Relaxed structures: amorphous SiO2/HfO2 with an oxide layer of 50% Ca and 50% Mo

Each slab has the added oxide between SiO2 below and HfO2 above. Learned potentials melted, quenched and relaxed it. DFT then relaxed only its middle, for up to 12 steps.

A slab (Ca4Hf24Mo4O112Si24), relaxed in r2SCAN:
168
Lattice="10.5 0 0 0 10.5 0 0 0 30" pbc="T T F"
O 6.88 1.986 5.392
O 9.453 3.037 5.382
O 0.9 5.006 5.486
O 8.8 5.603 5.607
O 7.811 8.13 5.628
O 8.746 0.333 5.765
O 3.539 5.602 5.784
O 6.226 5.941 5.886
O 4.389 0.881 6.045
Si 8.409 1.913 5.968
Si 9.922 4.499 6.002
O 1.839 7.519 5.996
O 4.967 3.49 6.091
Si 2.026 5.938 6.249
Si 7.684 6.596 6.229
Si 5.539 1.998 6.315
O 10.185 8.838 6.315
O 2.057 10.131 6.297
Si 4.941 5.082 6.402
Si 8.664 9.329 6.376
Si 1.22 8.806 6.739
Si 3.386 0.126 7.086
O 8.416 2.32 7.539
O 10.035 4.465 7.631
O 7.998 6.759 7.843
O 3.985 9.291 7.772
O 5.978 1.661 7.861
O 1.813 5.718 7.85
O 8.048 9.364 7.896
O 4.933 5.23 8.005
O 3.024 1.074 8.33
O 1.68 3.224 8.428
O 1.264 8.725 8.36
Si 0.859 4.606 8.545
O 5.887 7.891 8.554
Si 7.259 2.281 8.655
Si 7.469 8.053 8.695
Si 4.512 8.521 9.073
Si 2.791 2.388 9.206
O 6.706 3.714 9.27
Si 5.204 4.374 9.345
O 4.184 3.138 9.406
O 3.513 7.36 9.59
O 10.007 10.378 9.688
Si 0.704 9.268 9.796
O 7.849 1.43 9.887
O 0.42 4.862 10.028
O 8.06 7.725 10.19
O 4.807 9.504 10.335
O 0.082 7.995 10.549
O 4.83 5.334 10.619
Si 9.112 0.815 10.68
O 2.205 2.179 10.678
O 1.831 9.884 10.798
Si 3.707 6.483 10.953
O 10.103 1.94 11.276
Si 9.283 7.405 11.286
Si 0.812 5.231 11.545
O 2.284 5.926 11.475
Si 1.079 2.315 11.82
O 8.471 0.036 11.948
Si 4.725 9.101 11.907
O 9.96 6.057 11.951
O 4.301 7.537 12.048
O 0.975 3.837 12.378
Si 1.995 10.119 12.428
O 6.181 9.306 12.546
O 8.621 8.049 12.611
O 3.66 10.084 12.673
Si 7.769 9.397 12.832
O 1.66 1.208 12.879
O 1.182 9.143 13.317
O 5.986 2.497 14.249
Ca 3.853 1.594 14.442
O 7.792 9.599 14.443
O 1.867 6.191 14.493
O 3.17 3.734 14.654
O 8.284 4.287 15.087
Ca 0.769 8.084 15.174
Mo 6.728 3.483 15.498
Mo 2.185 4.854 15.57
O 5.215 10.459 15.593
Mo 6.493 9.312 15.767
O 5.548 4.736 15.99
O 5.738 7.732 15.985
O 10.106 0.959 16.079
O 0.648 4.076 16.092
O 2.39 1.613 16.196
O 10.175 6.71 16.374
Hf 9.352 5.105 16.721
Mo 1.062 0.743 16.93
O 7.082 2.499 16.877
O 1.523 9.525 16.856
O 3.076 5.502 16.996
O 7.449 9.581 17.18
O 7.635 6.069 17.299
Hf 5.593 6.118 17.539
O 0.969 1.21 18.731
O 9.198 4.479 18.716
O 4.132 7.111 18.7
O 6.281 4.766 18.941
Ca 2.72 9.124 18.938
O 3.912 3.996 19.041
O 1.398 7.294 19.042
O 6.492 7.554 19.009
O 6.335 0.466 19.126
O 3.595 0.729 19.072
Ca 7.795 2.243 19.117
O 1.371 4.084 19.085
Hf 2.66 5.714 19.325
Hf 7.58 9.379 19.309
O 9.065 0.143 19.496
Hf 2.718 2.45 19.488
Hf 7.959 6.024 19.485
O 9.017 7.861 19.522
Hf 5.039 0.586 20.598
Hf 0.019 0.788 20.641
Hf 5.267 4.086 20.647
Hf 10.466 4.128 20.555
Hf 0.183 7.488 20.592
Hf 5.171 7.523 20.644
O 9.396 2.467 20.681
O 4.131 9.214 20.69
O 4.037 5.829 20.888
O 9.396 5.803 20.908
O 0.987 9.402 20.914
O 4.028 2.387 20.993
O 6.537 2.475 21.004
O 1.401 2.325 21.071
O 1.413 5.792 21.079
O 6.659 5.894 21.118
O 6.699 9.245 21.102
O 0.197 0.606 22.738
O 5.448 0.608 22.741
O 0.196 4.101 22.733
O 5.447 4.106 22.742
O 0.195 7.604 22.734
O 5.447 7.606 22.741
O 2.728 0.605 22.932
O 7.977 0.61 22.936
O 2.727 4.107 22.929
O 7.976 4.108 22.935
O 2.726 7.605 22.933
O 7.976 7.609 22.941
Hf 1.612 2.355 23.215
Hf 6.861 2.358 23.225
Hf 1.614 5.854 23.215
Hf 6.864 5.858 23.226
Hf 1.614 9.355 23.217
Hf 6.865 9.359 23.224
Hf 4.2 0.605 24.324
Hf 9.451 0.608 24.324
Hf 4.198 4.105 24.324
Hf 9.452 4.105 24.322
Hf 4.2 7.604 24.325
Hf 9.454 7.606 24.325
O 0.249 2.356 24.694
O 3.055 2.358 24.74
O 5.497 2.355 24.701
O 8.306 2.359 24.749
O 0.25 5.853 24.69
O 3.055 5.855 24.746
O 5.498 5.857 24.7
O 0.25 9.351 24.693
O 3.055 9.356 24.747
O 5.498 9.355 24.697
O 8.308 5.856 24.751
O 8.308 9.362 24.751

A slab (Ca4Hf24Mo4O112Si24), relaxed in r2SCAN:
168
Lattice="10.5 0 0 0 10.5 0 0 0 30" pbc="T T F"
O 8.882 0.385 5.09
O 0.942 1.291 5.184
O 3.593 0.827 5.318
O 0.524 9.231 5.313
O 6.196 0.616 5.403
O 0.556 6.672 5.545
Si 10.387 0.167 5.67
O 2.601 3.229 5.826
Si 7.65 1.052 5.936
Si 2.325 1.642 5.927
O 7.774 2.646 5.883
O 9.667 4.363 6.042
O 2.803 8.039 6.049
O 5.389 7.23 6.233
Si 1.197 8.036 6.166
Si 4.857 0.524 6.301
O 7.023 5.058 6.306
O 4.294 5.002 6.637
Si 0.125 5.529 6.611
Si 8.195 3.984 6.663
Si 5.708 5.776 6.894
Si 4.173 8.086 6.91
Si 2.924 4.26 7.041
O 4.696 9.592 7.002
O 10.269 0.291 7.281
O 1.544 5.079 7.271
O 7.701 0.554 7.488
O 2.305 1.253 7.53
O 4.858 1.587 7.559
O 9.619 6.216 7.705
O 0.794 8.129 7.763
O 8.791 8.791 8.185
Si 8.999 10.402 8.191
O 8.339 3.732 8.259
Si 3.509 1.893 8.436
O 3.242 3.494 8.446
O 3.883 7.493 8.404
Si 9.894 7.629 8.441
O 5.988 5.991 8.482
Si 5.101 7.007 9.452
O 9.311 0.18 9.714
Si 8.681 3.455 9.789
O 3.517 1.355 9.913
O 10.066 2.606 9.877
O 6.028 8.327 9.87
O 9.855 7.461 10.064
O 7.407 2.643 10.415
Si 10.088 1.203 10.684
O 8.962 4.716 10.724
O 4.651 6.266 10.767
O 6.564 0.266 10.965
O 1.067 0.726 10.986
Ca 3.926 4.083 11.073
Si 6.528 9.165 11.147
Si 2.611 1.18 11.301
Si 7.431 1.5 11.573
Si 9.264 7.754 11.562
O 8.081 8.887 11.591
O 2.272 5.604 11.782
O 9.02 1.263 11.923
O 3.264 10.302 11.852
O 2.742 2.53 12.063
O 8.357 6.576 12.231
Si 8.968 5.083 12.306
O 5.451 8.875 12.409
O 0.132 7.875 12.479
O 5.524 4.323 12.636
O 6.687 1.93 12.942
O 10.461 5.272 12.906
O 3.021 7.852 12.944
Si 3.839 9.226 12.851
Mo 1.425 6.478 12.969
Ca 5.133 6.461 13.126
O 8.113 4.088 13.207
Si 6.599 3.504 13.484
O 4.048 9.904 14.327
O 1.524 0.269 14.456
O 1.96 5.961 14.549
O 6.626 7.439 14.598
Ca 6.714 9.771 14.58
O 9.015 10.232 14.555
O 3.665 1.978 14.841
Si 3.045 0.505 15.077
O 6.295 3.55 15.05
Mo 10.43 0.16 15.466
O 4.602 6.221 15.465
O 6.211 0.915 16.012
Hf 4.992 2.586 16.162
O 10.183 1.774 16.289
Mo 6.055 6.979 16.277
O 9.876 6.733 16.354
Hf 2.702 5.643 16.613
O 2.959 0.316 16.657
O 6.352 8.804 16.672
O 0.085 9.512 16.67
O 7.316 5.817 16.787
O 2.664 7.61 16.814
O 1.079 4.482 16.914
O 4.061 4.161 17.053
Hf 0.137 3.036 17.749
Hf 6.273 0.059 17.797
Mo 9.12 6.256 17.777
O 5.11 6.869 17.993
O 4.991 1.748 18.133
O 9.018 4.334 18.253
O 8.207 7.619 18.487
Hf 3.453 7.999 18.547
O 7.914 0.577 18.645
Hf 3.253 0.716 18.621
O 1.825 2.274 18.689
O 4.675 9.674 18.7
O 2.665 5.955 18.753
O 2.076 9.537 18.967
Ca 4.645 4.779 19.141
O 10.346 6.359 19.159
O 9.959 2.365 19.632
O 9.969 9.437 19.875
Hf 8.9 0.606 20.375
Hf 8.864 4.051 20.441
Hf 8.975 7.762 20.466
O 3.084 0.916 20.643
Hf 1.676 5.934 20.56
O 3.058 7.683 20.611
Hf 1.473 2.452 20.741
O 3.045 4.168 20.674
O 7.841 5.845 20.673
O 7.614 2.514 20.8
Hf 1.326 9.403 20.806
O 0.407 4.311 20.887
O 7.631 9.364 20.866
O 0.505 0.742 21.236
O 0.482 7.558 21.221
O 5.061 5.923 21.829
O 5.024 2.454 21.969
O 5.001 9.444 21.978
O 8.449 0.705 22.438
Hf 4.075 0.699 22.514
Hf 4.044 4.18 22.528
O 8.475 4.183 22.462
O 2.561 5.95 22.512
O 8.444 7.617 22.458
Hf 4.063 7.694 22.5
O 2.543 9.444 22.532
O 2.533 2.481 22.557
Hf 6.965 2.439 22.801
Hf 6.964 5.943 22.8
Hf 6.965 9.44 22.804
O 6.075 0.69 23.426
O 6.076 4.19 23.419
O 6.074 7.69 23.427
O 0.05 2.43 23.457
O 0.049 5.936 23.46
O 0.049 9.434 23.468
Hf 9.486 0.688 24.173
Hf 9.488 4.189 24.16
Hf 9.487 7.688 24.169
O 3.127 0.686 24.346
O 3.129 4.19 24.345
Hf 1.8 2.435 24.393
Hf 1.801 5.937 24.395
O 3.131 7.688 24.357
Hf 1.802 9.434 24.399
O 8.273 2.438 24.52
O 8.271 5.932 24.516
O 8.27 9.434 24.526
O 0.761 0.688 25.242
O 0.762 4.183 25.233
O 0.76 7.683 25.24

A slab (Ca4Hf24Mo4O112Si24), relaxed in r2SCAN:
168
Lattice="10.5 0 0 0 10.5 0 0 0 30" pbc="T T F"
O 8.595 2.858 5.336
O 0.786 3.398 5.513
O 10.207 0.818 5.601
O 5.875 2.416 5.658
O 2.65 5.409 5.675
O 3.262 2.797 5.811
Si 10.053 2.413 5.939
O 3.583 8.041 5.885
O 1.741 9.798 5.877
O 4.184 0.282 6.097
Si 7.246 3.088 6.238
Si 2.167 3.931 6.216
Si 4.482 1.883 6.342
O 9.866 8.601 6.295
O 5.073 6.066 6.449
Si 0.245 10.005 6.411
O 7.181 4.684 6.52
Si 3.532 6.531 6.489
O 7.477 7.368 6.486
Si 3.209 9.513 6.472
Si 6.567 6.095 7.023
Si 8.673 8.107 7.319
O 10.048 2.59 7.549
O 7.49 2.323 7.647
O 4.572 2.184 7.931
O 2.063 4.099 7.85
O 2.935 6.519 8.009
O 0.291 10.341 8.001
O 3.147 9.309 8.075
O 8.343 9.506 8.113
Si 8.811 2.454 8.569
O 6.499 6.269 8.644
O 8.938 7.068 8.588
Si 2.335 5.307 8.921
Si 9.527 10.202 9.011
Si 4.948 1.566 9.367
O 4.979 10.445 9.398
O 9.046 1.166 9.474
O 8.818 3.756 9.484
Si 3.754 9.402 9.555
Si 7.685 6.791 9.653
O 1.014 5.752 9.775
O 6.374 2.034 9.973
O 3.394 4.822 10.069
O 4.387 8.096 10.314
O 3.812 1.99 10.435
O 9.682 9.444 10.405
O 7.443 8.171 10.49
O 2.533 9.889 10.517
O 7.788 5.642 10.793
Si 8.555 4.223 11.001
Si 8.32 9.279 11.322
Si 0.612 5.729 11.369
O 7.57 0.203 11.546
Si 6.913 1.685 11.479
O 9.955 4.636 11.698
Si 3.373 4.892 11.702
O 7.861 2.986 11.817
O 0.236 7.194 11.898
Si 4.52 7.726 11.897
Si 4.036 1.985 12.049
O 4.309 6.14 12.149
Si 2.432 9.914 12.133
O 1.887 5.229 12.211
O 5.581 1.638 12.413
O 3.786 3.529 12.463
O 3.031 0.842 12.655
O 5.901 8.045 12.664
O 3.344 8.621 12.652
O 8.907 8.785 12.738
O 0.981 9.608 12.75
Si 10.453 8.335 13.051
O 7.439 5.824 13.846
Mo 6.561 7.255 14.293
O 0.134 7.811 14.538
O 5.138 9.795 14.655
Ca 3.046 8.431 15.104
O 7.711 8.127 15.169
Ca 9.395 5.82 15.266
O 0.984 4.817 15.544
O 5.274 6.817 15.461
O 6.712 1.331 15.933
O 3.66 3.951 16.096
Mo 5.361 0.086 16.211
O 9.18 10.164 16.151
O 1.471 9.408 16.366
O 4.013 1.094 16.582
Mo 2.342 4.943 16.636
O 2.906 6.663 16.604
O 7.868 5.044 16.785
Mo 10.302 8.947 16.756
O 4.202 9.014 16.873
Ca 5.913 3.74 17.008
O 9.733 7.217 17.065
Hf 8.088 0.983 17.569
Hf 4.821 7.217 17.641
O 6.517 9.998 17.691
O 6.739 7.416 18.002
O 9.746 1.779 18.234
O 1.786 4.593 18.293
O 6.873 2.323 18.401
O 4.762 5.337 18.439
Hf 8.284 6.111 18.363
O 10.296 9.427 18.442
Ca 2.741 10.231 18.39
O 4.732 8.466 19.262
O 9.833 5.14 19.391
O 8.073 0.187 19.492
O 4.589 1.364 19.526
Hf 6.855 8.968 19.535
O 1.626 1.428 19.637
O 1.83 8.365 19.62
O 7.237 5.173 19.833
O 8.571 7.873 19.777
Hf 10.169 1.49 20.138
Hf 6.502 1.588 20.245
Hf 1.471 4.939 20.272
Hf 10.481 8.403 20.384
Hf 4.793 5.031 20.486
O 3.038 6.206 20.525
O 8.362 2.566 20.667
O 3.055 3.699 20.668
Hf 3.205 1.602 20.846
Hf 3.554 8.203 20.832
Hf 8.743 4.441 20.893
O 5.727 3.259 21.146
O 0.3 3.359 21.084
O 3.108 10.12 21.058
O 0.112 10.227 21.119
O 6.128 10.154 21.052
O 0.48 6.593 21.179
O 5.488 6.806 21.154
O 9.643 1.457 22.747
O 9.637 4.956 22.748
O 4.392 1.451 22.753
O 4.388 4.954 22.75
O 9.64 8.448 22.75
O 4.391 8.454 22.753
O 1.668 1.449 22.949
O 6.92 1.451 22.939
O 6.916 4.951 22.941
O 6.918 8.451 22.941
O 1.666 4.951 22.953
O 1.668 8.445 22.951
Hf 0.553 3.2 23.234
Hf 5.802 3.2 23.231
Hf 0.552 6.698 23.24
Hf 5.801 6.701 23.23
Hf 0.555 10.198 23.234
Hf 5.801 10.201 23.235
Hf 3.139 1.448 24.338
Hf 8.389 1.451 24.33
Hf 3.14 4.948 24.339
Hf 8.386 4.95 24.332
Hf 3.139 8.447 24.34
Hf 8.387 8.45 24.332
O 4.432 3.2 24.704
O 9.68 3.203 24.703
O 4.435 6.701 24.707
O 9.681 6.7 24.712
O 4.433 10.203 24.71
O 9.681 10.204 24.701
O 1.991 3.199 24.765
O 7.239 3.201 24.758
O 1.992 6.698 24.771
O 7.24 6.701 24.756
O 1.99 10.197 24.763
O 7.24 10.201 24.758

A slab (Ca4Hf24Mo4O112Si24), relaxed in r2SCAN:
168
Lattice="10.5 0 0 0 10.5 0 0 0 30" pbc="T T F"
O 2.804 2.815 5.428
O 8.186 3.61 5.409
O 4.209 0.537 5.639
O 5.684 2.677 5.575
O 0.268 4.088 5.749
O 9.304 6.249 5.666
O 7.726 0.898 5.793
O 0.856 7.983 5.851
Si 4.201 2.12 6.001
Si 7.235 2.443 6.084
Si 9.264 4.665 6.082
O 8.827 8.846 6.092
O 6.186 9.282 6.072
O 3.549 8.567 6.159
Si 1.425 3.113 6.32
Si 9.853 7.605 6.402
Si 4.667 9.713 6.46
Si 7.643 9.903 6.485
O 0.707 1.694 6.713
Si 2.077 8.446 6.834
O 1.689 9.894 7.439
O 4.124 2.274 7.607
O 8.797 4.752 7.637
O 7.365 2.613 7.706
O 1.978 3.761 7.705
Si 0.971 0.713 7.996
O 10.065 7.369 8.028
O 4.688 10.034 8.048
O 2.145 7.383 8.067
O 7.71 10.076 8.095
Si 2.926 2.761 8.574
Si 7.881 3.848 8.624
O 10.11 0.345 8.759
O 1.993 1.491 9.004
Si 0.854 7.152 9.031
O 6.684 4.815 9.079
O 4.633 6.492 9.24
O 7.188 7.465 9.183
Si 7.478 9.064 9.389
Si 6.143 6.261 9.62
Si 4.861 10.324 9.633
O 8.782 3.368 9.862
O 0.691 8.557 9.894
O 5.065 1.417 10.025
O 3.371 3.34 10.029
O 1.163 5.992 10.138
Si 10.229 9.873 10.098
O 6.189 9.615 10.186
O 8.738 9.278 10.37
O 3.643 9.763 10.576
Ca 3.556 5.563 10.82
Si 4.296 2.389 11.073
O 0.262 0.367 11.198
O 6.054 5.968 11.275
Si 8.963 3.77 11.429
O 9.592 5.289 11.565
Si 0.558 5.899 11.716
O 4.961 3.638 11.845
O 3.554 1.356 12.094
O 9.902 2.726 12.142
O 7.5 3.836 12.065
Si 3.432 10.212 12.13
Si 6.18 4.704 12.332
O 0.661 7.383 12.3
O 1.638 4.951 12.49
O 1.996 9.822 12.783
Hf 0.34 1.244 13.004
O 4.498 9.453 13.073
Si 0.884 8.655 13.299
O 10.094 9.571 13.375
O 6.65 1.547 13.845
O 1.682 2.584 13.753
O 5.946 5.194 13.791
Si 1.508 4.164 14.024
Ca 8.015 10.059 14.043
O 9.555 1.28 14.502
Si 4.779 8.93 14.607
O 0.1 4.537 14.684
O 1.458 8.038 14.654
O 6.357 8.782 14.765
O 8.123 3.726 14.918
O 2.629 4.932 14.959
O 4.107 7.536 15.097
Mo 6.893 2.547 15.239
Ca 6.394 6.542 15.457
O 8.754 6.718 15.51
O 4.102 10.137 15.57
O 5.22 3.242 15.734
Hf 2.297 6.719 15.902
O 9.376 9.494 16.072
O 1.315 0.426 16.229
Hf 9.459 4.816 16.34
O 7.627 1.431 16.416
Hf 9.853 1.104 16.483
O 0.381 6.454 16.652
Mo 9.283 7.897 16.812
Mo 2.792 10.143 16.862
O 7.352 4.997 16.974
O 9.976 2.961 17.106
Mo 4.082 3.975 17.072
O 2.775 2.938 17.244
O 2.497 8.46 17.277
O 3.511 5.715 17.387
O 7.546 7.943 17.405
O 3.343 0.484 18.243
O 5.151 3.748 18.423
O 10.05 8.004 18.437
O 9.836 0.775 18.454
O 9.473 4.953 18.482
Hf 7.146 4.916 18.905
O 5.109 9.267 19.087
O 5.547 6.317 19.245
Hf 9.775 2.791 19.296
Hf 6.748 8.236 19.265
O 7.761 3.096 19.529
O 1.292 2.817 19.666
O 8.002 6.55 19.788
O 7.912 9.697 19.793
O 1.67 5.864 19.908
O 1.542 9.94 19.933
Hf 10.068 6.37 20.006
Hf 3.678 6.348 20.062
Hf 10.061 9.985 20.109
Hf 3.531 9.989 20.274
Ca 6.977 1.189 20.728
O 9.573 1.289 20.902
O 10.147 4.512 20.938
O 3.785 4.608 20.917
O 4.512 1.017 20.968
Hf 1.745 3.992 21.029
O 3.959 8.081 20.969
O 9.951 8.116 20.97
O 2.918 2.898 22.593
O 8.169 2.906 22.597
O 2.923 6.404 22.593
O 8.171 6.403 22.598
O 2.922 9.91 22.597
O 8.173 9.903 22.597
O 0.197 2.904 22.793
O 5.447 2.902 22.791
O 0.199 6.402 22.787
O 5.449 6.404 22.794
O 0.199 9.903 22.795
O 5.451 9.904 22.788
Hf 4.332 1.152 23.081
Hf 9.585 1.153 23.081
Hf 4.336 4.653 23.076
Hf 9.583 4.653 23.081
Hf 4.337 8.155 23.078
Hf 9.585 8.152 23.081
Hf 1.67 2.902 24.18
Hf 6.918 2.902 24.181
Hf 1.671 6.401 24.176
Hf 6.922 6.402 24.184
Hf 1.671 9.903 24.182
Hf 6.92 9.903 24.181
O 2.965 4.652 24.547
O 2.965 8.155 24.548
O 0.522 1.154 24.608
O 2.964 1.155 24.556
O 5.771 1.152 24.607
O 8.212 1.155 24.552
O 0.524 4.656 24.606
O 5.773 4.653 24.605
O 8.214 4.655 24.556
O 0.524 8.15 24.607
O 5.774 8.156 24.609
O 8.215 8.153 24.554

A slab (Ca4Hf24Mo4O112Si24), relaxed in r2SCAN:
168
Lattice="10.5 0 0 0 10.5 0 0 0 30" pbc="T T F"
O 7.322 1.73 5.469
O 6.641 9.567 5.549
O 9.236 10.458 5.577
O 7.495 7.1 5.735
O 0.609 8.67 5.694
O 7.77 4.581 5.787
O 1.306 0.767 5.937
Si 7.697 0.242 6.021
O 10.034 6.24 6
O 4.83 7.526 6.136
O 2.22 6.694 6.194
Si 0.179 10.134 6.232
Si 6.352 8.117 6.281
O 3.028 2.708 6.408
Si 7.357 3.101 6.375
Si 8.454 5.959 6.377
O 4.219 4.967 6.497
Si 0.727 7.261 6.495
Si 3.73 6.478 6.761
O 5.844 3.1 6.993
Si 1.938 1.7 7.109
Si 4.263 3.494 7.164
O 8.655 2.882 7.304
O 7.672 0.173 7.655
O 0.671 2.4 7.91
O 6.643 8.289 7.863
O 0.143 10.117 7.862
O 8.443 6.073 8.01
O 0.541 7.594 8.095
O 2.887 0.908 8.196
O 3.634 6.554 8.358
Si 9.725 2.888 8.491
Si 7.491 9.409 8.664
O 3.903 3.24 8.756
Si 0.024 8.908 8.943
O 10.012 4.357 9.126
O 8.911 8.797 9.126
Si 3.724 1.73 9.354
Si 9.015 5.651 9.448
O 9.197 1.855 9.644
O 5.245 1.251 9.675
Si 3.479 6.833 9.922
O 6.662 9.626 10.005
O 2.109 6.029 10.197
O 10.041 6.538 10.34
O 7.694 5.699 10.412
O 3.513 8.389 10.433
O 0.652 9.137 10.395
Si 6.04 0.369 10.785
O 2.93 1.623 10.768
O 4.648 6.226 10.866
Si 8.659 2.022 11.167
Si 0.834 6.025 11.153
O 8.233 3.532 11.343
O 3.485 3.999 11.336
O 7.335 1.115 11.446
Si 7.564 4.893 11.818
O 4.912 10.268 11.79
O 0.576 4.598 11.868
Si 3.742 9.152 11.866
Si 4.521 5.061 11.959
Si 0.896 8.829 11.975
Si 3.194 2.577 12.068
O 9.967 1.977 12.153
O 6.03 4.498 12.18
O 1.191 7.219 12.214
O 2.253 9.665 12.316
Si 0.346 3.219 12.757
O 1.85 2.657 12.975
O 10.163 9.15 12.98
O 4.421 2.341 13.063
O 4.178 8.204 13.131
O 8.239 5.455 13.16
O 4.103 5.216 13.509
O 7.324 2.944 14.117
O 10.338 3.765 14.177
Hf 5.263 3.564 14.437
O 7.948 0.173 14.502
Ca 2.066 5.318 14.548
Mo 9.747 8.4 14.72
O 0.222 6.959 14.785
Hf 8.508 4.384 14.868
Mo 3.93 8.446 14.986
O 8.157 7.949 15.222
O 2.865 9.77 15.347
Mo 7.365 1.434 15.496
O 5.597 1.745 15.458
O 3.196 7.012 15.637
O 3.776 3.755 15.729
O 6.619 4.898 15.741
O 5.435 8.767 15.772
O 10.344 9.46 15.961
O 8.614 2.66 16.27
O 9.437 5.256 16.545
O 1.544 4.498 16.597
Ca 1.435 0.161 16.934
O 7.395 0.698 17.19
Ca 6.954 8.846 17.426
Hf 3.224 3.495 17.603
Mo 0.247 5.027 17.715
Hf 6.661 5.439 17.683
O 3.07 1.538 17.93
O 8.1 6.855 18.125
O 5.392 6.963 18.142
O 10.331 1.064 18.197
O 4.901 4.136 18.367
Hf 8.466 1.967 18.486
O 7.346 3.735 18.506
O 0.513 6.576 18.485
O 9.976 3.637 18.627
O 1.902 4.257 19.05
O 5.26 10.322 18.987
O 1.705 9.702 19.196
O 8.395 10.463 19.39
Hf 3.393 0.448 19.619
Hf 10.466 0.075 19.951
Hf 8.51 6.947 20.048
O 6.986 1.953 20.13
Hf 5.872 3.666 20.116
O 6.811 5.628 20.109
Hf 5.23 7.1 20.115
O 1.658 1.538 20.342
Hf 0.692 3.229 20.291
Ca 1.587 7.606 20.314
O 6.922 8.366 20.269
Hf 6.635 10.471 20.341
O 4.372 1.93 20.617
O 9.611 1.921 20.614
O 9.821 8.608 20.572
O 3.937 8.66 20.626
O 4.323 5.365 20.682
O 9.629 5.404 20.681
O 0.372 0.062 22.277
O 5.621 0.062 22.267
O 0.37 3.56 22.274
O 5.619 3.565 22.267
O 0.372 7.066 22.273
O 5.62 7.061 22.265
O 3.093 0.065 22.46
O 8.346 0.063 22.467
O 3.089 3.563 22.459
O 8.344 3.564 22.467
O 3.094 7.063 22.467
O 8.342 7.066 22.462
Hf 4.209 1.815 22.746
Hf 4.207 5.312 22.749
Hf 4.21 8.815 22.747
Hf 9.461 1.814 22.759
Hf 9.457 5.316 22.752
Hf 9.462 8.813 22.758
Hf 1.628 0.062 23.858
Hf 6.873 0.061 23.853
Hf 1.623 3.561 23.857
Hf 6.87 3.563 23.853
Hf 1.623 7.063 23.858
Hf 6.87 7.062 23.852
O 0.329 1.814 24.235
O 5.577 1.815 24.22
O 0.326 5.317 24.225
O 5.573 5.314 24.224
O 0.331 8.812 24.233
O 5.578 8.814 24.221
O 2.773 1.813 24.276
O 8.018 1.813 24.28
O 2.768 5.309 24.277
O 8.016 5.315 24.276
O 2.774 8.816 24.276
O 8.019 8.811 24.28
